Relaxed point defects in Sr2HfO4 (P42/ncm)

Each is one defect in a periodic cell, named by the atoms that it adds and removes. Nearby atoms may have rearranged, and its site needn't be the most stable one. Unless it was free, the lattice is the bulk crystal's, which may come from another functional.

N in place of one O atom (Hf16NO63Sr32, atomic moments summing to 0.7 μB), loosely relaxed in r2SCAN:
112
Lattice="11.6418 0 0 0 11.6418 0 0 0 12.5753" pbc="T T T"
O 4.363 1.454 -0.001
O 10.188 1.452 -0.001
Hf 11.64 2.909 0.002
O 1.456 4.361 -0.001
O 1.454 10.186 -0.001
Hf 2.911 11.639 0.002
O 4.364 4.363 0.306
O 10.186 4.363 0.311
O 4.365 10.185 0.312
O 10.187 10.185 0.306
Sr 0.077 0.078 1.855
Sr 5.899 0.079 1.854
Sr 2.832 2.828 1.855
Sr 8.651 2.827 1.854
Sr 0.078 5.9 1.854
Sr 5.895 5.897 1.86
Sr 2.832 8.646 1.854
Sr 8.657 8.651 1.86
O 8.48 0.246 2.044
O 6.07 2.66 2.044
O 2.659 6.067 2.044
O 8.479 6.067 2.045
O 0.25 8.48 2.044
O 6.072 8.481 2.046
O 2.66 0.245 2.051
O 0.248 2.661 2.051
O 3.139 3.14 4.241
O 8.965 3.158 4.232
O 5.565 5.56 4.238
O 11.395 5.582 4.232
O 3.155 8.967 4.232
O 8.986 8.987 4.238
O 5.586 11.39 4.232
O 11.412 11.406 4.241
Sr 5.759 2.985 4.426
Sr 11.535 3.013 4.424
Sr 8.811 5.741 4.425
Sr 2.99 5.759 4.426
Sr 5.74 8.806 4.425
Sr 11.562 8.787 4.426
Sr 3.017 11.535 4.423
Sr 8.793 11.562 4.426
O 7.277 7.273 5.95
N 1.456 1.451 6.011
O 7.277 1.451 5.97
O 1.456 7.273 5.97
Hf 5.821 0.006 6.285
O 10.122 1.398 6.288
O 4.432 1.51 6.289
Hf 2.95 2.947 6.291
Hf 8.731 2.9 6.285
O 1.509 4.427 6.29
O 7.289 4.371 6.286
Hf 0.007 5.82 6.285
Hf 5.83 5.829 6.289
O 4.376 7.29 6.285
O 10.178 7.26 6.286
Hf 2.903 8.728 6.285
Hf 8.721 8.718 6.29
O 1.398 10.118 6.291
O 7.26 10.174 6.286
Hf 11.601 11.6 6.291
O 10.221 4.329 6.58
O 4.395 4.397 6.639
O 4.328 10.222 6.58
O 10.152 10.154 6.639
Sr 2.846 0.065 8.147
Sr 8.64 0.075 8.142
Sr 0.063 2.842 8.146
Sr 5.911 2.831 8.142
Sr 2.836 5.914 8.143
Sr 8.66 5.893 8.145
Sr 0.072 8.634 8.142
Sr 5.89 8.654 8.145
O 6.07 0.233 8.337
O 0.282 0.278 8.318
O 2.627 2.628 8.318
O 8.482 2.672 8.337
O 0.238 6.065 8.337
O 6.091 6.086 8.339
O 2.671 8.484 8.338
O 8.459 8.461 8.339
O 5.563 3.156 10.52
O 11.399 3.154 10.529
O 3.154 5.557 10.521
O 8.983 5.563 10.524
O 5.569 8.985 10.524
O 11.397 8.99 10.521
O 3.152 11.393 10.529
O 8.988 11.391 10.521
Sr 2.981 2.976 10.703
Sr 8.816 2.983 10.715
Sr 5.74 5.743 10.708
Sr 11.563 5.737 10.715
Sr 2.989 8.81 10.715
Sr 8.811 8.804 10.708
Sr 5.734 11.565 10.715
Sr 11.569 11.571 10.703
O 1.454 1.453 12.269
O 7.275 1.453 12.258
O 1.455 7.274 12.258
O 7.275 7.274 12.259
Hf 5.819 2.909 12.569
O 7.274 4.364 12.568
Hf 2.911 5.819 12.569
Hf 8.731 5.82 12.571
O 4.366 7.273 12.568
O 10.185 7.275 12.568
Hf 5.82 8.728 12.571
Hf 11.64 8.729 12.57
O 7.277 10.184 12.568
Hf 8.732 11.639 12.57

N in place of one O atom (Hf16NO63Sr32, charge +2, atomic moments summing to 0.7 μB), loosely relaxed in r2SCAN:
112
Lattice="11.6418 0 0 0 11.6418 0 0 0 12.5753" pbc="T T T"
O 4.341 1.47 0.032
O 10.196 1.451 0.019
Hf 11.629 2.922 0.039
O 1.47 4.341 0.033
O 1.451 10.197 0.02
Hf 2.922 11.629 0.039
O 4.367 4.367 0.286
O 10.195 10.195 0.294
O 10.181 4.375 0.35
O 4.375 10.181 0.35
Sr 5.918 0.086 1.839
Sr 2.833 2.833 1.845
Sr 8.63 2.838 1.825
Sr 0.086 5.918 1.838
Sr 2.838 8.63 1.825
Sr 0.076 0.076 1.859
Sr 5.894 5.894 1.856
Sr 8.663 8.663 1.861
O 8.483 0.24 2.037
O 6.072 2.687 2.026
O 2.687 6.072 2.027
O 8.467 6.081 2.044
O 0.24 8.483 2.037
O 6.081 8.468 2.044
O 2.651 0.25 2.078
O 0.25 2.651 2.078
O 8.878 3.157 4.219
O 3.261 3.261 4.231
O 11.455 5.608 4.233
O 3.157 8.878 4.218
O 11.321 11.321 4.241
O 5.609 11.454 4.233
O 5.574 5.574 4.288
O 8.999 8.999 4.28
Sr 5.844 3.012 4.387
Sr 11.472 3.05 4.389
Sr 3.012 5.845 4.387
Sr 8.781 5.786 4.429
Sr 5.786 8.781 4.429
Sr 11.568 8.758 4.403
Sr 3.05 11.472 4.389
Sr 8.759 11.568 4.403
O 1.464 1.463 5.633
O 7.259 1.474 6.033
O 1.474 7.259 6.033
O 7.284 7.283 6.041
Hf 0.051 0.05 6.132
Hf 2.88 2.88 6.087
O 10.224 1.496 6.257
Hf 8.715 2.925 6.258
O 7.219 4.327 6.323
Hf 5.798 5.798 6.344
Hf 11.64 5.834 6.268
O 4.327 7.219 6.323
O 10.246 7.341 6.292
Hf 2.925 8.715 6.258
Hf 8.766 8.767 6.331
O 1.496 10.224 6.257
O 7.341 10.246 6.291
Hf 5.834 11.64 6.268
O 4.286 1.421 6.403
O 1.42 4.286 6.402
O 10.093 4.464 6.485
O 4.464 10.093 6.485
O 4.287 4.287 6.779
O 10.275 10.275 6.774
Sr 8.598 0.089 8.149
Sr 5.976 2.821 8.142
Sr 2.82 5.974 8.142
Sr 0.09 8.6 8.149
Sr 11.391 3.137 8.2
Sr 8.641 5.927 8.169
Sr 5.928 8.642 8.169
Sr 3.136 11.39 8.2
O 6.004 0.197 8.34
N 0.859 0.859 8.331
O 8.599 2.698 8.333
O 0.196 6.005 8.34
O 2.699 8.597 8.333
O 6.075 6.076 8.362
O 8.496 8.495 8.351
O 1.847 1.847 8.494
O 5.491 3.088 10.493
O 3.089 5.491 10.493
O 9.005 5.557 10.526
O 5.556 9.004 10.526
O 11.441 9.04 10.506
O 9.041 11.442 10.506
O 11.375 3.195 10.584
O 3.196 11.375 10.584
Sr 2.907 2.908 10.742
Sr 5.714 5.713 10.719
Sr 8.835 8.836 10.72
Sr 8.813 2.99 10.753
Sr 11.565 5.75 10.752
Sr 2.989 8.814 10.753
Sr 5.751 11.564 10.752
Sr 11.609 11.608 10.752
O 7.274 7.274 12.237
O 1.447 1.447 12.276
O 7.272 1.454 12.255
O 1.454 7.272 12.255
O 7.266 4.363 12.52
O 4.363 7.266 12.519
O 10.184 7.29 12.543
O 7.29 10.184 12.544
Hf 8.74 0.001 12.565
Hf 5.805 2.91 12.553
Hf 2.91 5.805 12.554
Hf 8.724 5.831 12.564
Hf 0.001 8.74 12.565
Hf 5.831 8.724 12.564

N in place of one O atom (Hf32NO127Sr64, charge -1), relaxed in r2SCAN:
224
Lattice="-11.6418 -11.6418 0 11.6418 -11.6418 0 0 -11.6418 12.5753" pbc="T T T"
Hf 0 -20.374 0.001
O -4.365 -18.919 0.007
O 1.454 -18.916 -0.001
Hf -2.91 -17.464 0.004
O -7.277 -16.007 0.007
O -1.455 -16.008 0.007
Hf -5.823 -14.551 0.004
Hf 0 -14.552 0
O -4.367 -13.096 0.007
O 1.455 -13.097 0
Hf -8.732 -11.641 0
Hf -2.911 -11.641 0
O -1.456 -10.186 -0.001
O 4.365 -10.187 -0.001
Hf 5.82 -8.732 0
O 1.454 -7.276 0
Hf 2.909 -5.821 0
O -1.456 -18.918 0.317
O 4.366 -18.917 0.309
O -7.277 -13.097 0.317
O -1.455 -13.096 0.317
O 4.365 -13.096 0.305
O 10.185 -13.098 0.309
O -1.455 -7.276 0.305
O 4.365 -7.277 0.317
Sr 0.075 -23.209 1.87
Sr -2.992 -20.457 1.864
Sr 2.835 -20.448 1.87
Sr -5.742 -17.384 1.863
Sr 0.083 -17.382 1.864
Sr 5.902 -17.381 1.854
Sr -8.815 -14.633 1.864
Sr -2.99 -14.631 1.863
Sr 2.836 -14.628 1.862
Sr 8.649 -14.634 1.854
Sr -5.74 -11.559 1.864
Sr 0.081 -11.561 1.862
Sr 5.896 -11.568 1.862
Sr -2.987 -8.805 1.862
Sr 2.829 -8.813 1.862
Sr 0.073 -5.745 1.862
O 0.249 -20.623 2.045
O 2.667 -17.206 2.045
O 0.252 -14.799 2.049
O 6.066 -14.799 2.039
O -8.981 -11.392 2.044
O -3.157 -11.389 2.049
O 2.664 -11.396 2.048
O 8.475 -11.398 2.045
O -5.565 -8.975 2.044
O 0.245 -8.977 2.048
O 6.067 -8.984 2.049
O -3.157 -5.575 2.039
O 2.658 -5.574 2.049
O 0.243 -3.167 2.045
O -3.162 -17.211 2.05
O -5.57 -14.804 2.05
O -0.317 -23.603 4.205
O -2.69 -20.11 4.233
O 3.228 -20.055 4.205
O -6.07 -17.711 4.238
O -0.263 -17.683 4.233
O 5.616 -17.667 4.231
O -8.47 -14.331 4.234
O -2.663 -14.304 4.238
O 3.162 -14.303 4.237
O 8.935 -14.349 4.231
O -6.043 -11.904 4.234
O -0.249 -11.891 4.236
O 5.57 -11.894 4.237
O -2.661 -8.479 4.237
O 3.159 -8.482 4.236
O -0.253 -6.07 4.237
Sr -0.105 -26.123 4.436
Sr -2.839 -23.389 4.436
Sr 2.991 -23.366 4.433
Sr -5.894 -20.295 4.429
Sr -0.082 -20.291 4.433
Sr 5.749 -20.269 4.436
Sr -8.654 -17.535 4.429
Sr -2.833 -17.541 4.43
Sr 3.014 -17.535 4.436
Sr 8.792 -17.525 4.43
Sr -5.9 -14.474 4.43
Sr -0.079 -14.48 4.429
Sr 5.758 -14.491 4.431
Sr -2.839 -11.72 4.429
Sr 2.992 -11.724 4.43
Sr -0.083 -8.649 4.43
O -4.391 -21.816 5.974
N 1.456 -21.829 5.956
O -10.174 -16.033 5.974
O -4.366 -16.008 5.976
O 1.442 -15.982 5.974
O 7.276 -16.008 5.996
O -4.34 -10.2 5.974
O 1.455 -10.187 5.973
Hf 0.031 -23.252 6.242
Hf 2.878 -20.405 6.242
Hf -2.911 -26.195 6.298
Hf 2.9 -26.195 6.284
O 1.41 -24.803 6.273
Hf 5.821 -23.273 6.284
O -1.519 -21.872 6.268
O 4.43 -21.783 6.271
Hf -2.912 -20.383 6.283
Hf 8.732 -20.372 6.29
O -4.364 -18.913 6.293
O 1.497 -18.855 6.27
O 7.29 -18.911 6.291
Hf -5.821 -17.462 6.29
Hf 0.009 -17.462 6.284
Hf 5.821 -17.462 6.298
Hf 11.64 -17.464 6.29
O -7.271 -16.004 6.293
O -1.461 -16.01 6.293
O 4.374 -15.992 6.291
O 10.178 -16.023 6.292
Hf -2.912 -14.553 6.29
Hf 2.911 -14.551 6.29
O -4.369 -13.103 6.293
O 1.457 -13.09 6.287
O 7.26 -13.105 6.291
Hf 0 -11.641 6.286
Hf 5.82 -11.643 6.29
O -1.448 -10.184 6.287
O 4.358 -10.189 6.287
Hf 2.909 -8.732 6.286
O 1.452 -7.283 6.287
O -1.488 -24.771 6.597
O 4.346 -24.72 6.588
O -7.277 -18.918 6.599
O -1.438 -18.935 6.588
O 4.397 -18.885 6.597
O 10.195 -18.927 6.603
O -1.456 -13.096 6.599
O 4.356 -13.087 6.603
Sr 0.065 -26.235 8.134
Sr -2.951 -23.217 8.134
Sr 2.794 -23.168 8.115
Sr -5.738 -20.457 8.143
Sr 0.114 -20.487 8.115
Sr 5.862 -20.439 8.134
Sr -8.816 -17.38 8.143
Sr -2.983 -17.391 8.141
Sr 2.844 -17.422 8.134
Sr 8.651 -17.383 8.147
Sr -5.749 -14.624 8.141
Sr 0.084 -14.635 8.143
Sr 5.901 -14.632 8.147
Sr -2.993 -11.557 8.143
Sr 2.833 -11.564 8.146
Sr 0.077 -8.809 8.146
O 0.246 -28.86 8.339
O 2.669 -26.452 8.336
O 0.19 -23.09 8.345
O -5.576 -23.036 8.338
O 6.078 -23.042 8.336
O -8.98 -20.622 8.337
O -3.167 -20.615 8.335
O 2.717 -20.565 8.345
O 8.486 -20.62 8.339
O -5.571 -17.212 8.34
O 0.241 -17.206 8.335
O -3.161 -14.803 8.34
O 2.663 -14.797 8.339
O 0.248 -11.393 8.337
O -3.168 -26.452 8.353
O 6.078 -17.206 8.353
O -0.252 -31.763 10.526
O -2.663 -29.353 10.531
O 3.157 -29.356 10.523
O -0.253 -25.95 10.53
O -6.069 -25.946 10.531
O 5.567 -25.941 10.519
O -8.48 -23.536 10.526
O -2.668 -23.536 10.53
O 3.148 -23.522 10.521
O 8.982 -23.531 10.523
O -6.072 -20.126 10.523
O -0.24 -20.134 10.521
O 5.577 -20.121 10.53
O -2.658 -17.716 10.519
O 3.162 -17.706 10.53
O -0.247 -14.301 10.523
Sr -0.08 -29.179 10.711
Sr -2.835 -26.118 10.717
Sr 2.984 -26.108 10.705
Sr -5.895 -23.363 10.71
Sr -0.083 -23.366 10.712
Sr 5.734 -23.358 10.705
Sr -8.653 -20.295 10.712
Sr -2.826 -20.298 10.705
Sr 2.992 -20.29 10.712
Sr 8.805 -20.294 10.711
Sr -5.903 -17.544 10.71
Sr -0.075 -17.548 10.705
Sr 5.745 -17.539 10.717
Sr -2.83 -14.471 10.71
Sr 2.989 -14.478 10.711
Sr -0.079 -11.72 10.713
O -4.366 -27.649 12.266
O 1.456 -27.648 12.259
O -10.187 -21.828 12.252
O -4.365 -21.827 12.259
O 1.454 -21.828 12.267
O 7.274 -21.829 12.259
O -4.366 -16.007 12.253
O 1.454 -16.009 12.259
Hf 2.91 -29.103 12.574
O 4.366 -27.649 12.565
Hf 5.819 -26.193 12.566
O 7.275 -24.74 12.566
Hf 2.909 -23.282 12.569
Hf 8.729 -23.283 12.574
O -7.275 -21.829 12.573
O 10.184 -21.828 12.573
Hf -5.82 -20.373 12.573
Hf 0.001 -20.374 12.569
O -4.366 -18.917 12.566
Hf -2.91 -17.464 12.566
O -1.457 -16.008 12.565
Hf 0 -14.553 12.574
O 1.455 -13.099 12.574

Cu in place of one Hf atom (CuHf15O64Sr32, charge -3), loosely relaxed in r2SCAN:
112
Lattice="11.6418 0 0 0 11.6418 0 0 0 12.5753" pbc="T T T"
O 7.278 4.362 0.015
Hf 8.733 5.814 0.027
O 4.369 7.271 0.016
O 10.189 7.256 0.046
Hf -0.001 8.702 0.023
Hf 5.819 8.728 0.021
O 7.262 10.181 0.035
Hf 8.706 11.635 0.02
O 4.367 4.361 0.324
O 10.178 4.36 0.338
O 4.366 10.175 0.325
O 10.174 10.167 0.315
Sr 0.121 0.111 1.716
Sr 5.867 0.077 1.925
Sr 2.834 2.828 1.879
Sr 8.657 2.802 1.881
Sr 0.091 5.865 1.922
Sr 5.895 5.895 1.886
Sr 2.815 8.656 1.883
Sr 8.653 8.654 1.896
O 2.701 0.266 2.005
O 6.064 2.648 2.045
O 0.277 2.687 2.007
O 2.661 6.065 2.046
O 8.465 0.253 2.053
O 8.466 6.059 2.068
O 0.267 8.467 2.054
O 6.057 8.472 2.066
O 11.509 11.523 3.946
O 8.96 3.125 4.227
O 3.195 3.181 4.237
O 5.537 5.544 4.227
O 11.406 5.479 4.244
O 3.139 8.952 4.235
O 8.999 8.99 4.209
O 5.466 11.406 4.253
Sr 11.584 2.644 4.481
Sr 5.75 2.967 4.452
Sr 2.974 5.744 4.451
Sr 8.846 5.688 4.451
Sr 5.695 8.841 4.452
Sr 11.589 9.104 4.505
Sr 2.684 11.574 4.479
Sr 9.102 11.582 4.509
O 7.262 7.248 5.899
O 7.289 1.427 5.967
O 1.555 1.536 6.043
O 1.439 7.279 5.97
Hf 8.721 8.716 6.249
O 4.443 1.522 6.347
O 10.157 1.484 6.306
Hf 2.927 2.922 6.307
Hf 8.754 2.878 6.297
O 1.525 4.434 6.333
O 7.277 4.365 6.261
Hf -0.001 5.799 6.261
Hf 5.827 5.819 6.279
O 10.136 7.212 6.262
O 4.378 7.28 6.278
Hf 2.882 8.75 6.306
O 1.483 10.149 6.305
O 7.2 10.113 6.256
Hf 5.807 11.635 6.275
O 4.399 4.397 6.638
O 10.18 4.361 6.619
O 10.096 10.105 6.564
O 4.355 10.185 6.64
Cu 11.577 11.542 6.678
Sr 2.633 0.094 8.085
Sr 8.769 0.058 8.097
Sr 0.086 2.655 8.085
Sr 5.905 2.806 8.132
Sr 2.802 5.89 8.134
Sr 8.679 5.887 8.126
Sr 0.049 8.731 8.091
Sr 5.903 8.67 8.127
O 6.15 0.217 8.33
O 0.215 6.122 8.328
O 6.111 6.099 8.331
O 8.456 8.442 8.331
O 2.715 2.722 8.373
O 8.448 2.683 8.354
O 2.668 8.432 8.355
O 0.26 0.294 8.646
O 5.593 3.186 10.529
O 11.367 3.225 10.518
O 3.191 5.587 10.531
O 8.964 5.592 10.545
O 11.357 8.9 10.541
O 5.593 8.956 10.54
O 8.916 11.349 10.543
O 3.221 11.362 10.511
Sr 3.003 2.999 10.699
Sr 8.817 2.997 10.694
Sr 5.763 5.755 10.689
Sr 11.548 5.771 10.669
Sr 2.996 8.809 10.691
Sr 8.798 8.79 10.698
Sr 5.775 11.542 10.665
Sr 11.51 11.504 10.815
O 1.46 1.455 12.217
O 7.278 1.459 12.244
O 1.465 7.272 12.249
O 7.278 7.272 12.283
O 4.373 1.459 12.54
O 10.174 1.46 12.547
Hf 0.003 2.927 12.541
O 1.465 4.368 12.548
O 1.466 10.168 12.543
Hf 2.932 11.639 12.536
Hf 5.825 2.906 12.572
Hf 2.912 5.82 12.573

Cu in place of one Hf atom (CuHf15O64Sr32, charge -1, atomic moments summing to 2 μB), loosely relaxed in r2SCAN:
112
Lattice="11.6418 0 0 0 11.6418 0 0 0 12.5753" pbc="T T T"
O 10.181 7.277 0.01
Hf 0 8.726 0.01
O 7.279 10.179 0.01
Hf 8.727 11.639 0.01
O 4.369 4.367 0.308
O 10.189 4.367 0.305
O 4.369 10.187 0.305
O 10.192 10.19 0.324
Sr 0.1 0.094 1.846
Sr 5.893 0.079 1.891
Sr 2.825 2.829 1.867
Sr 8.658 2.826 1.873
Sr 0.087 5.887 1.891
Sr 5.899 5.892 1.875
Sr 2.823 8.661 1.872
Sr 8.648 8.651 1.865
O 2.663 0.259 2.029
O 0.256 2.658 2.029
O 6.061 2.661 2.049
O 2.668 6.064 2.049
O 8.483 6.057 2.047
O 6.054 8.477 2.047
O 8.495 0.255 2.056
O 0.253 8.49 2.056
O 9.004 3.131 4.238
O 5.54 5.542 4.244
O 11.422 5.503 4.245
O 3.137 8.999 4.238
O 9.003 8.996 4.195
O 5.502 11.426 4.246
O 11.521 11.52 4.212
O 3.11 3.102 4.268
Sr 5.719 2.96 4.445
Sr 2.957 5.712 4.445
Sr 8.845 5.704 4.428
Sr 5.711 8.848 4.429
Sr 11.605 2.851 4.454
Sr 11.596 8.957 4.467
Sr 2.849 11.597 4.453
Sr 8.958 11.589 4.466
O 7.279 7.274 5.939
O 7.287 1.446 5.956
O 1.45 7.283 5.956
O 1.442 1.438 6.095
O 10.165 7.254 6.228
Hf 8.746 8.744 6.227
O 7.254 10.162 6.227
O 10.215 1.427 6.285
O 4.388 1.476 6.343
Hf 2.896 2.895 6.342
Hf 8.76 2.88 6.285
O 1.476 4.383 6.341
O 7.286 4.351 6.285
Hf 0.001 5.818 6.285
Hf 5.821 5.818 6.285
O 4.356 7.287 6.284
Hf 2.881 8.759 6.285
O 1.428 10.212 6.286
Cu 0 11.639 6.287
Hf 5.821 11.639 6.285
O 10.2 10.2 6.476
O 4.363 4.364 6.632
O 10.192 4.354 6.614
O 4.354 10.192 6.615
Sr 2.682 0.045 8.106
Sr 8.789 0.037 8.116
Sr 0.051 2.684 8.104
Sr 5.935 2.796 8.141
Sr 2.793 5.928 8.142
Sr 8.68 5.921 8.125
Sr 5.927 8.684 8.125
Sr 0.042 8.789 8.115
O 6.138 0.217 8.324
O 8.509 2.636 8.332
O 0.215 6.137 8.325
O 6.099 6.102 8.326
O 2.642 8.502 8.332
O 8.536 8.531 8.302
O 0.119 0.12 8.361
O 2.643 2.638 8.374
O 11.385 3.144 10.514
O 5.585 3.157 10.523
O 3.164 5.587 10.523
O 8.978 5.58 10.522
O 5.577 8.972 10.522
O 11.382 8.976 10.54
O 3.15 11.387 10.514
O 8.982 11.383 10.541
Sr 2.989 2.992 10.704
Sr 8.815 2.982 10.697
Sr 5.748 5.741 10.695
Sr 11.56 5.745 10.679
Sr 2.98 8.817 10.697
Sr 8.812 8.814 10.703
Sr 11.547 11.54 10.725
Sr 5.752 11.553 10.678
O 1.45 1.448 12.246
O 7.273 1.451 12.265
O 1.453 7.271 12.265
O 7.273 7.271 12.263
O 4.363 1.459 12.559
O 10.18 1.46 12.572
Hf 0.001 2.913 12.56
Hf 5.823 2.909 12.573
O 1.461 4.361 12.559
O 7.279 4.361 12.572
Hf 2.909 5.819 12.573
Hf 8.731 5.817 12.573
O 4.363 7.277 12.573
Hf 5.82 8.731 12.573
O 1.462 10.178 12.572
Hf 2.914 11.64 12.56

Cu in place of one Hf atom (CuHf15O64Sr32, charge +1), loosely relaxed in r2SCAN:
112
Lattice="11.6418 0 0 0 11.6418 0 0 0 12.5753" pbc="T T T"
O 10.188 1.448 0.008
O 4.355 1.459 0.003
Hf 0 2.905 -0.001
Hf 5.822 2.907 0.004
O 1.464 4.35 0
O 7.28 4.357 0.005
Hf 2.913 5.818 0.003
Hf 8.729 5.816 0.005
O 4.362 7.275 0.007
O 10.179 7.281 0.01
Hf 0 8.727 0.011
Hf 5.82 8.724 0.004
O 1.454 10.182 0.001
O 7.286 10.173 0.004
Hf 8.731 11.637 0.011
O 4.37 4.365 0.305
O 10.193 4.364 0.306
O 4.369 10.189 0.302
O 10.199 10.194 0.32
Sr 0.089 0.078 1.861
Sr 5.908 0.08 1.875
Sr 2.82 2.816 1.862
Sr 8.654 2.82 1.865
Sr 0.09 5.901 1.873
Sr 5.898 5.889 1.884
Sr 2.824 8.656 1.866
Sr 8.65 8.653 1.862
O 2.636 0.24 2.045
O 0.246 2.627 2.046
O 8.521 0.244 2.064
O 6.053 2.662 2.058
O 2.671 6.052 2.058
O 8.493 6.051 2.058
O 0.251 8.516 2.064
O 6.05 8.487 2.059
O 9.048 9.038 4.205
O 3.046 3.036 4.312
O 9.023 3.089 4.257
O 5.52 5.52 4.275
O 11.446 5.514 4.251
O 3.101 9.015 4.259
O 5.515 11.446 4.253
Sr 5.711 2.934 4.434
Sr 11.621 2.904 4.441
Sr 2.936 5.705 4.435
Sr 8.86 5.678 4.411
Sr 5.687 8.861 4.413
O 11.505 11.498 4.359
Sr 2.904 11.613 4.442
Sr 11.612 8.881 4.455
Sr 8.882 11.601 4.454
O 7.287 7.282 5.922
O 7.287 1.449 5.978
O 1.453 7.284 5.977
O 1.387 1.383 6.056
O 10.177 7.268 6.211
Hf 8.728 8.723 6.187
O 7.274 10.173 6.213
O 10.259 1.377 6.287
Hf 8.748 2.889 6.291
O 7.296 4.342 6.293
Hf 0 5.816 6.291
Hf 5.822 5.816 6.293
O 4.345 7.287 6.297
Hf 2.895 8.742 6.293
O 1.384 10.252 6.297
Cu 0.001 11.636 6.293
Hf 5.821 11.636 6.293
O 4.366 1.456 6.374
Hf 2.915 2.91 6.397
O 1.465 4.364 6.372
O 10.253 10.248 6.53
O 10.19 4.348 6.605
O 4.354 10.183 6.609
O 4.357 4.346 6.663
Sr 2.754 0.031 8.131
Sr 8.738 0.018 8.144
Sr 0.032 2.753 8.132
Sr 0.022 8.732 8.143
Sr 5.933 8.698 8.149
O 0.132 0.133 8.227
Sr 5.958 2.773 8.175
Sr 8.708 5.926 8.151
Sr 2.78 5.952 8.174
O 6.127 0.189 8.332
O 8.548 2.616 8.325
O 0.195 6.118 8.332
O 6.123 6.112 8.311
O 2.618 8.541 8.327
O 8.599 8.592 8.272
O 2.595 2.595 8.378
O 5.591 3.149 10.525
O 11.391 3.118 10.521
O 3.151 5.581 10.525
O 8.972 5.578 10.526
O 5.587 8.969 10.524
O 11.396 9.003 10.539
O 3.123 11.385 10.519
O 9.008 11.39 10.54
Sr 2.989 2.978 10.721
Sr 8.818 2.975 10.719
Sr 5.747 5.744 10.701
Sr 11.553 5.732 10.71
Sr 2.985 8.81 10.718
Sr 8.821 8.814 10.722
Sr 5.737 11.553 10.709
Sr 11.557 11.553 10.725
O 1.443 1.438 12.263
O 7.272 1.443 12.28
O 1.448 7.267 12.278
O 7.272 7.267 12.277
Hf 2.91 11.637 12.573

Cu in place of one Hf atom (CuHf15O64Sr32, charge -2, atomic moments summing to 1 μB), loosely relaxed in r2SCAN:
112
Lattice="11.6418 0 0 0 11.6418 0 0 0 12.5753" pbc="T T T"
O 10.183 1.453 0.002
Hf 5.827 2.904 -0.001
O 7.277 4.36 0.008
Hf 2.909 5.821 0
Hf 8.733 5.81 0.014
O 4.366 7.271 0.009
O 10.184 7.265 0.03
Hf 5.815 8.727 0.014
Hf 11.636 8.72 0.019
O 1.459 10.177 0
O 7.27 10.179 0.028
Hf 8.725 11.631 0.019
O 4.368 4.362 0.316
O 10.186 4.358 0.323
O 4.363 10.181 0.323
O 10.186 10.181 0.339
Sr 0.101 0.095 1.85
Sr 5.889 0.08 1.91
Sr 2.841 2.834 1.885
Sr 8.662 2.809 1.883
Sr 0.086 5.884 1.91
Sr 5.894 5.888 1.889
Sr 8.644 8.64 1.881
Sr 2.814 8.657 1.883
O 2.67 0.265 2.032
O 0.271 2.664 2.032
O 6.067 2.655 2.047
O 2.66 6.062 2.048
O 8.489 0.249 2.064
O 8.474 6.046 2.059
O 0.254 8.485 2.064
O 6.052 8.469 2.059
O 8.991 3.132 4.239
O 5.531 5.526 4.244
O 3.138 8.987 4.239
O 8.977 8.974 4.203
O 11.512 11.508 4.185
O 3.187 3.182 4.255
O 11.428 5.485 4.252
O 5.491 11.424 4.253
Sr 8.844 5.694 4.445
Sr 5.7 8.838 4.445
Sr 11.609 2.81 4.479
Sr 5.748 2.958 4.451
Sr 2.965 5.741 4.451
Sr 11.563 8.989 4.496
Sr 2.817 11.602 4.479
Sr 8.995 11.559 4.496
O 7.248 7.236 5.9
O 7.32 1.409 5.962
O 1.553 1.543 6.04
O 1.42 7.31 5.961
O 10.116 7.192 6.239
O 7.191 10.105 6.241
O 10.209 1.432 6.294
O 4.452 1.528 6.347
Hf 2.934 2.928 6.333
Hf 8.775 2.863 6.293
O 7.288 4.343 6.287
O 1.527 4.441 6.347
Hf 0 5.816 6.292
Hf 5.821 5.816 6.29
O 4.355 7.29 6.288
Hf 8.708 8.703 6.251
Hf 2.869 8.769 6.292
O 1.434 10.2 6.293
Cu 0.002 11.638 6.29
Hf 5.821 11.638 6.293
O 10.222 4.323 6.621
O 10.088 10.087 6.55
O 4.323 10.223 6.622
O 4.394 4.395 6.681
Sr 8.828 0.03 8.105
Sr 2.647 0.075 8.089
Sr 0.08 2.643 8.089
Sr 5.939 2.799 8.142
Sr 2.803 5.935 8.141
Sr 8.677 5.887 8.133
Sr 5.891 8.671 8.133
Sr 0.032 8.823 8.105
O 6.152 0.21 8.333
O 8.5 2.651 8.345
O 0.216 6.146 8.332
O 6.11 6.102 8.337
O 8.45 8.445 8.329
O 2.655 8.495 8.345
O 0.134 0.128 8.405
O 2.668 2.664 8.384
O 5.592 3.167 10.529
O 11.385 3.152 10.519
O 3.171 5.588 10.529
O 8.975 5.574 10.538
O 5.58 8.969 10.538
O 11.368 8.961 10.55
O 3.159 11.378 10.518
O 8.967 11.363 10.55
Sr 3.001 2.995 10.706
Sr 8.825 2.978 10.702
Sr 5.751 5.746 10.695
Sr 11.554 5.749 10.675
Sr 2.985 8.818 10.702
Sr 8.799 8.794 10.7
Sr 5.755 11.549 10.675
Sr 11.538 11.533 10.735
O 1.455 1.45 12.239
O 7.278 1.45 12.259
O 1.455 7.273 12.26
O 7.275 7.269 12.274
Hf 2.916 0 12.561
O 4.369 1.455 12.557
Hf 0.005 2.911 12.562
O 1.461 4.363 12.558
